Relaxed crystal structures

BaNiO3 (Pnma), no spin, relaxed in r2SCAN+U:
{"group": "Pnma", "cell": {"a": 4.791, "b": 5.654, "c": 9.782}, "sites": [["Ba", "4c", 0.7481, 0.25, 0.5835], ["Ni", "4c", 0.0336, 0.25, 0.25], ["O", "4c", 0.2846, 0.25, 0.3967], ["O", "8d", 0.2841, 0.0302, 0.1766]]}

BaNiO3 (Pnma), relaxed in r2SCAN+U:
{"group": "Pnma", "cell": {"a": 4.791, "b": 5.654, "c": 9.782}, "sites": [["Ba", "4c", 0.7482, 0.25, 0.5835], ["Ni", "4c", 0.0332, 0.25, 0.25], ["O", "4c", 0.2841, 0.25, 0.3967], ["O", "8d", 0.2836, 0.0302, 0.1766]]}

RaNiO3 (R-3m), relaxed in r2SCAN+U:
{"group": "R-3m", "cell": {"a": 5.771, "c": 20.933}, "sites": [["Ra", "3a", 0, 0, 0], ["Ra", "6c", 0, 0, 0.2223], ["Ni", "3b", 0, 0, 0.5], ["Ni", "6c", 0, 0, 0.383], ["O", "9e", 0.5, 0, 0], ["O", "18h", 0.1925, 0.8075, 0.1081]]}

RaNiO3 (Pnma), relaxed in r2SCAN+U:
{"group": "Pnma", "cell": {"a": 5.011, "b": 5.38, "c": 13.103}, "sites": [["Ra", "4c", 0.758, 0.25, 0.4047], ["Ni", "4c", 0.6878, 0.25, 0.6731], ["O", "4c", 0.8234, 0.25, 0.8007], ["O", "8d", 0.7494, 0.0038, 0.5919]]}
